Relaxed crystal structures

TaSe2 (P-6m2), relaxed in vdW-DF3-opt2:
{"group": "P-6m2", "cell": {"a": 3.442, "c": 25.34}, "sites": [["Ta", "1a", 0, 0, 0], ["Ta", "1d", "1/3", "2/3", 0.5], ["Ta", "2g", 0, 0, 0.2483], ["Se", "2g", 0, 0, 0.4336], ["Se", "2h", "1/3", "2/3", 0.0663], ["Se", "2i", "2/3", "1/3", 0.1822], ["Se", "2i", "2/3", "1/3", 0.3148]]}

Sb8S3 (R-3m), relaxed in vdW-DF3-opt2:
{"group": "R-3m", "cell": {"a": 4.178, "c": 60.531}, "sites": [["Sb", "6c", 0, 0, 0.0858], ["Sb", "6c", 0, 0, 0.1799], ["Sb", "6c", 0, 0, 0.3603], ["Sb", "6c", 0, 0, 0.4456], ["S", "3a", 0, 0, 0], ["S", "6c", 0, 0, 0.2844]]}

Ga2Se5 (C2/m), relaxed in vdW-DF3-opt2:
{"group": "C2/m", "cell": {"a": 12.317, "b": 3.81, "c": 9.005, "beta": 125.34}, "sites": [["Ga", "4i", 0.3811, 0, 0.6022], ["Se", "2a", 0, 0, 0], ["Se", "4i", 0.1801, 0, 0.6093], ["Se", "4i", 0.4083, 0, 0.1111]]}

Ga2Se5 (C2), relaxed in vdW-DF3-opt2:
{"group": "C2", "cell": {"a": 12.317, "b": 3.811, "c": 9.005, "beta": 125.34}, "sites": [["Ga", "4c", 0.3811, 0, 0.6021], ["Se", "2a", 0, 0.0104, 0], ["Se", "4c", 0.1801, -0.0005, 0.6093], ["Se", "4c", 0.4084, -0.0023, 0.1111]]}

Ga2Se5 (C2), relaxed in r2SCAN:
{"group": "C2", "cell": {"a": 12.887, "b": 3.861, "c": 9.428, "beta": 126.5}, "sites": [["Ga", "4c", 0.3757, 0, 0.6025], ["Se", "2a", 0, 0.0914, 0], ["Se", "4c", 0.1799, -0.0021, 0.5952], ["Se", "4c", 0.4221, -0.0153, 0.1196]]}

Sn2Te3 (R-3m), relaxed in vdW-DF3-opt2:
{"group": "R-3m", "cell": {"a": 4.307, "c": 29.384}, "sites": [["Sn", "6c", 0, 0, 0.3998], ["Te", "3a", 0, 0, 0], ["Te", "6c", 0, 0, 0.2095]]}

ZrSe2 (P-3m1), relaxed in vdW-DF3-opt2:
{"group": "P-3m1", "cell": {"a": 3.758, "c": 6.107}, "sites": [["Zr", "1a", 0, 0, 0], ["Se", "2d", "1/3", "2/3", 0.2612]]}

HfSe5 (Cmcm), relaxed in vdW-DF3-opt2:
{"group": "Cmcm", "cell": {"a": 3.679, "b": 13.615, "c": 12.297}, "sites": [["Hf", "4c", 0, 0.1789, 0.25], ["Se", "4c", 0, 0.8274, 0.25], ["Se", "8f", 0, 0.2854, 0.0613], ["Se", "8f", 0, 0.4376, 0.6517]]}
